Relaxed surfaces of CoNdSi (P4/nmm)

Miller indices refer to the conventional cell with roughly a = 4.0 Å, c = 6.9 Å. A slab's termination, or an adsorbate's site, needn't be the most stable one. Unless it was free, the lattice is the bulk crystal's, which may come from another functional.

A (001) slab with Co2Nd2 beyond the crystal's formula (Co16Nd16Si14, net moment 1.7 μB), relaxed in r2SCAN+rVV10:
46
Lattice="8.0481 0 0 0.1447 8.0468 0 0 0 26.8122" pbc="T T F"
Nd 5.065 2.999 7.829
Nd 1.148 7.056 7.827
Nd 1.139 2.935 7.869
Nd 5.088 7.108 7.854
Si 7.132 5.025 8.737
Si 7.056 1.003 8.795
Si 3.109 5.029 8.794
Co 5.096 1.001 9.95
Co 7.094 3.034 9.933
Co 1.076 5.028 9.931
Co 5.142 5.026 9.932
Co 3.147 6.991 9.946
Co 7.168 7.016 9.929
Co 0.963 1.01 9.96
Co 3.069 3.078 9.964
Si 1.056 3.02 11.095
Si 5.086 3.016 11.098
Si 1.131 7.036 11.087
Si 5.157 7.038 11.09
Nd 3.03 0.998 12.079
Nd 7.062 0.998 12.122
Nd 3.105 5.033 12.122
Nd 7.135 5.033 12.119
Nd 1.068 3.015 14.691
Nd 5.08 3.015 14.693
Nd 1.14 7.047 14.733
Nd 5.153 7.044 14.69
Si 3.041 1.007 15.725
Si 7.058 1.01 15.717
Si 3.111 5.029 15.722
Si 7.134 5.027 15.714
Co 7.108 7.045 16.849
Co 5.05 1.026 16.881
Co 1.021 1.067 16.852
Co 3.098 3.018 16.883
Co 7.08 3.02 16.879
Co 1.1 4.981 16.862
Co 5.123 5.008 16.88
Co 3.194 7.037 16.866
Si 1.063 3.021 18.017
Si 5.157 7.04 18.018
Si 5.089 3.018 18.076
Nd 7.141 0.926 18.943
Nd 3.02 0.991 18.986
Nd 7.151 5.048 18.984
Nd 3.042 5.099 18.958
